Relaxed crystal structures

Na3Ca2TaO6 (Fddd), relaxed in HSE06:
{"group": "Fddd", "origin": 2, "cell": {"a": 6.586, "b": 9.494, "c": 19.61}, "sites": [["Na", "8a", 0.125, 0.125, 0.125], ["Na", "16g", 0.125, 0.125, 0.2887], ["Ca", "16g", 0.125, 0.125, 0.4556], ["Ta", "8b", 0.125, 0.125, 0.625], ["O", "16f", 0.125, 0.4138, 0.125], ["O", "32h", 0.0897, 0.3705, 0.8017]]}

SmTaO4 (C2/c), relaxed in HSE06:
{"group": "C2/c", "cell": {"a": 7.079, "b": 11.158, "c": 5.097, "beta": 130.07}, "sites": [["Sm", "4e", 0, 0.132, 0.25], ["Ta", "4e", 0, 0.5992, 0.25], ["O", "8f", 0.1519, 0.2933, 0.6596], ["O", "8f", 0.2376, 0.4686, 0.2053]]}

NdTa3O9 (P21/m), relaxed in HSE06:
{"group": "P2_1/m", "cell": {"a": 5.406, "b": 7.542, "c": 8.221, "beta": 92.47}, "sites": [["Nd", "2e", 0.0342, 0.25, 0.4337], ["Ta", "2a", 0, 0, 0], ["Ta", "4f", 0.4736, 0.0069, 0.6983], ["O", "2e", 0.0829, 0.25, 0.9845], ["O", "2e", 0.3547, 0.25, 0.6606], ["O", "2e", 0.441, 0.25, 0.3138], ["O", "4f", 0.1568, 0.5553, 0.7878], ["O", "4f", 0.2661, 0.5369, 0.4682], ["O", "4f", 0.316, 0.5468, 0.1238]]}

Sr3ZnTa2O9 (P-3m1), relaxed in HSE06:
{"group": "P-3m1", "cell": {"a": 5.668, "c": 6.981}, "sites": [["Sr", "1a", 0, 0, 0], ["Sr", "2d", "1/3", "2/3", 0.3406], ["Zn", "1b", 0, 0, 0.5], ["Ta", "2d", "1/3", "2/3", 0.8234], ["O", "3e", 0.5, 0, 0], ["O", "6i", 0.1705, 0.8295, 0.6746]]}

CsTa(PO4)2 (C2/m), relaxed in HSE06:
{"group": "C2/m", "cell": {"a": 8.848, "b": 5.234, "c": 9.051, "beta": 92.34}, "sites": [["Cs", "2a", 0, 0, 0], ["Ta", "2c", 0, 0, 0.5], ["P", "4i", 0.3498, 0, 0.69], ["O", "4i", 0.2023, 0, 0.5908], ["O", "4i", 0.3231, 0, 0.8498], ["O", "8j", 0.0591, 0.2634, 0.359]]}

Ba3SrTa2O9 (P63/m), relaxed in HSE06:
{"group": "P6_3/m", "cell": {"a": 6.077, "c": 15.513}, "sites": [["Ba", "2a", 0, 0, 0.25], ["Ba", "4f", "1/3", "2/3", 0.1214], ["Sr", "2b", 0, 0, 0], ["Ta", "4f", "1/3", "2/3", 0.6546], ["O", "6h", 0.4733, 0.0471, 0.25], ["O", "12i", 0.1119, 0.356, 0.5992]]}

RbCa2Ta3O10 (P4/mmm), relaxed in HSE06:
{"group": "P4/mmm", "cell": {"a": 3.902, "c": 15.183}, "sites": [["Rb", "1a", 0, 0, 0], ["Ca", "2g", 0, 0, 0.3504], ["Ta", "1d", 0.5, 0.5, 0.5], ["Ta", "2h", 0.5, 0.5, 0.2206], ["O", "2e", 0, 0.5, 0.5], ["O", "2h", 0.5, 0.5, 0.1039], ["O", "2h", 0.5, 0.5, 0.3718], ["O", "4i", 0, 0.5, 0.2484]]}
